Relaxed structures from a DFT study of the aqueous cleavage of the Si-O bond of Si(OH)F2-OSiH3 (a cluster model of SiO2) by H2F3⁻; 3 further explicit waters

They can include metastable forms and fragments. Learned potentials proposed many of the starting structures.

The reactants' complex (5 F, 12 H, 5 O and 2 Si atoms, charge -1, singlet), relaxed in B3LYP-D4 in a continuum of water:
24
pbc="F F F"
O -1.279 -0.336 1.574
Si -2.499 0.003 0.601
F -2.839 -1.301 -0.264
F -3.838 0.243 1.449
O -2.305 1.266 -0.353
Si -1.742 2.116 -1.654
F 0.474 1.329 1.949
F 2.85 -2.467 1.319
F 3.733 -0.448 0.652
O 0.32 -0.524 -1.466
O 0.268 -2.458 0.437
O 1.825 1.011 -0.019
H -0.545 0.374 1.764
H -1.832 1.283 -2.873
H -2.61 3.307 -1.795
H -0.348 2.539 -1.407
H 3.274 -1.534 1.014
H 0.326 -1.335 -0.892
H 0.693 -0.795 -2.318
H 1.179 -2.485 0.801
H 1.254 0.444 -0.644
H -0.226 -1.843 1.017
H 1.24 1.176 0.859
H 2.626 0.434 0.249

The products' complex (5 F, 12 H, 5 O and 2 Si atoms, charge -1, singlet), relaxed in B3LYP-D4 in a continuum of water:
24
pbc="F F F"
O 1.103 0.013 1.226
Si 0.523 -1.751 1.002
F 1.822 -2.249 1.95
F -0.74 -1.164 -0.009
O 0.929 -0.211 -2.439
Si -0.599 0.396 -2.675
F 1.52 -1.822 -0.39
F -0.446 -1.51 2.355
F -0.006 -3.33 0.784
O 2.569 1.193 -0.65
O -0.684 1.825 1.886
O -2.769 0.449 0.777
H 1.053 -0.888 -1.733
H -0.993 1.33 -1.594
H -0.521 1.148 -3.951
H -1.605 -0.685 -2.8
H -0.779 1.902 2.847
H -2.125 -0.232 0.484
H 2.089 0.887 -1.45
H 0.414 0.695 1.504
H 1.669 0.437 0.515
H -1.528 1.414 1.57
H 2.443 2.154 -0.628
H -3.339 -0.001 1.419

An intermediate (5 F, 12 H, 5 O and 2 Si atoms, charge -1, singlet), relaxed in B3LYP-D4 in a continuum of water:
24
pbc="F F F"
O -0.397 1.889 -0.276
Si 0.501 1.579 1.094
F 1.886 2.182 0.288
F 0.723 2.727 2.248
O 1.249 0.09 1.295
Si 2.776 -0.416 0.885
F -0.858 1.021 1.947
F -3.068 1.413 -0.449
F -3.367 -0.692 -1.35
O 0.313 0.186 -2.293
O -1.137 -1.725 -1.366
O -0.464 -2.055 1.1
H -1.36 1.698 -0.223
H 2.985 -0.374 -0.582
H 3.813 0.388 1.57
H 2.871 -1.823 1.342
H -3.221 0.455 -0.862
H 0.127 0.894 -1.626
H 1.267 0.018 -2.235
H -0.512 -1.005 -1.746
H -2.092 -1.318 -1.371
H 0.081 -1.26 1.312
H -1.237 -2.002 1.683
H -0.878 -1.869 -0.384

An intermediate (5 F, 12 H, 5 O and 2 Si atoms, charge -1, singlet), relaxed in B3LYP-D4 in a continuum of water:
24
pbc="F F F"
O 1.485 0.186 -0.847
Si 1.523 1.37 0.604
F 2.138 0.089 1.522
F 3.074 1.83 0.13
O -0.15 0.807 1.051
Si -0.564 -0.065 2.41
F 1.55 2.421 1.918
F 0.826 2.514 -0.412
F -1.859 0.947 -0.566
O -0.229 0.868 -2.77
O -2.012 -1.794 -0.791
O 0.66 -2.268 -0.501
H 0.796 -2.594 0.402
H 0.041 0.527 3.623
H -0.168 -1.488 2.297
H -2.042 0.012 2.503
H -2.343 -2.058 -1.662
H 1.212 -0.767 -0.648
H -0.968 0.936 -2.128
H -0.449 0.105 -3.327
H 0.916 0.473 -1.62
H -1.051 0.923 0.185
H -2.066 -0.815 -0.781
H -0.322 -2.158 -0.591

An intermediate (5 F, 12 H, 5 O and 2 Si atoms, charge -1, singlet), relaxed in B3LYP-D4 in a continuum of water:
24
pbc="F F F"
O 1.435 0.223 -0.997
Si 1.579 1.358 0.469
F 2.19 0.037 1.324
F 3.108 1.811 -0.055
O -0.109 0.795 0.995
Si -0.466 -0.106 2.367
F 0.835 2.536 -0.462
F 1.664 2.353 1.817
F -1.881 0.908 -0.562
O -0.393 0.929 -2.777
O -2.03 -1.761 -0.805
O 0.646 -2.239 -0.653
H 0.858 -2.578 0.231
H -1.935 -0.011 2.528
H 0.216 0.475 3.54
H -0.084 -1.525 2.198
H -2.076 -0.779 -0.719
H 1.183 -0.74 -0.808
H -1.085 0.951 -2.072
H -0.63 0.179 -3.345
H 0.818 0.525 -1.732
H -0.949 0.895 0.243
H -2.553 -2.105 -0.066
H -0.341 -2.131 -0.659

An intermediate (5 F, 12 H, 5 O and 2 Si atoms, charge -1, singlet), relaxed in B3LYP-D4 in a continuum of water:
24
pbc="F F F"
O -0.218 1.749 -0.187
Si 0.718 1.332 1.191
F 2.091 1.474 0.209
F 1.333 2.477 2.181
O 1.014 -0.27 1.502
Si 2.309 -1.26 1.177
F -0.696 1.319 2.091
F -2.633 1.823 -0.255
F -3.532 -0.142 0.584
O 0.424 0.888 -2.455
O -0.318 -1.641 -1.965
O -1.301 -1.751 0.593
H -1.274 1.784 -0.174
H 2.482 -1.446 -0.282
H 3.549 -0.707 1.768
H 1.997 -2.564 1.804
H -3.145 0.75 0.209
H 0.114 1.469 -1.14
H 1.379 0.889 -2.626
H 0.172 -0.072 -2.331
H -1.012 -1.966 -2.558
H -0.709 -1.691 -1.054
H -0.63 -1.241 1.085
H -2.114 -1.204 0.634

An intermediate (5 F, 12 H, 5 O and 2 Si atoms, charge -1, singlet), relaxed in B3LYP-D4 in a continuum of water:
24
pbc="F F F"
O 0.527 -1.759 0.26
Si 0.522 -0.962 -1.322
F 1.79 -1.947 -1.868
F 0.492 -0.156 -2.818
O -0.86 0.131 -0.759
Si -2.445 0.019 -1.243
F -1.203 -3.148 1.123
F -0.643 -2.069 -1.871
F 1.635 0.203 -0.726
O -0.384 1.577 1.12
O 1.417 2.875 -0.32
O 1.11 -0.125 2.534
H -0.46 -2.527 0.715
H -3.119 -1.176 -0.682
H -2.564 0.013 -2.718
H -3.117 1.229 -0.705
H 1.671 1.972 -0.611
H 0.826 -1.195 1
H 0.269 2.228 0.728
H 0.789 -0.476 3.38
H 0.146 1.012 1.751
H 2.208 3.24 0.106
H 2.02 0.167 2.706
H -0.628 0.872 0.219

An intermediate (5 F, 12 H, 5 O and 2 Si atoms, charge -1, singlet), relaxed in B3LYP-D4 in a continuum of water:
24
pbc="F F F"
O 0.525 -1.763 0.245
Si 0.494 -0.957 -1.344
F 1.772 -1.94 -1.888
F 0.469 -0.165 -2.851
O -0.866 0.114 -0.783
Si -2.448 0.006 -1.241
F -1.181 -3.167 1.112
F -0.651 -2.093 -1.889
F 1.623 0.205 -0.757
O -0.348 1.594 1.129
O 1.433 2.85 -0.28
O 1.093 -0.099 2.53
H -0.44 -2.533 0.697
H -3.128 -1.183 -0.669
H -2.607 -0.007 -2.714
H -3.12 1.218 -0.703
H 1.686 1.957 -0.604
H 0.81 -1.19 0.982
H 0.321 2.235 0.716
H 0.757 -0.426 3.38
H 0.18 1.015 1.762
H 2.223 3.201 0.16
H 2.005 0.185 2.703
H -0.602 0.942 0.309

An intermediate (5 F, 12 H, 5 O and 2 Si atoms, charge -1, singlet), relaxed in B3LYP-D4 in a continuum of water:
24
pbc="F F F"
O -1.078 0.725 -1.53
Si -1.877 0.549 0.022
F -2.483 0.229 1.572
F -2.928 1.838 -0.204
O -0.706 -0.915 0.395
Si -0.706 -1.837 1.81
F 0.66 2.172 -2.241
F -2.961 -0.551 -0.66
F -0.69 1.574 0.687
O 1.849 0.987 1.482
O 2.64 0.607 -1.136
O 1.055 -1.555 -1.325
H -0.124 1.548 -1.915
H 0.38 -2.823 1.601
H -0.401 -0.995 2.982
H -1.996 -2.537 1.966
H 2.471 0.781 -0.179
H -1.525 0.292 -2.271
H -0.007 -1.167 -0.327
H 1.713 -0.803 -1.297
H 2.198 1.768 1.937
H 2.05 1.24 -1.595
H 1.545 -2.34 -1.035
H 0.92 1.213 1.263
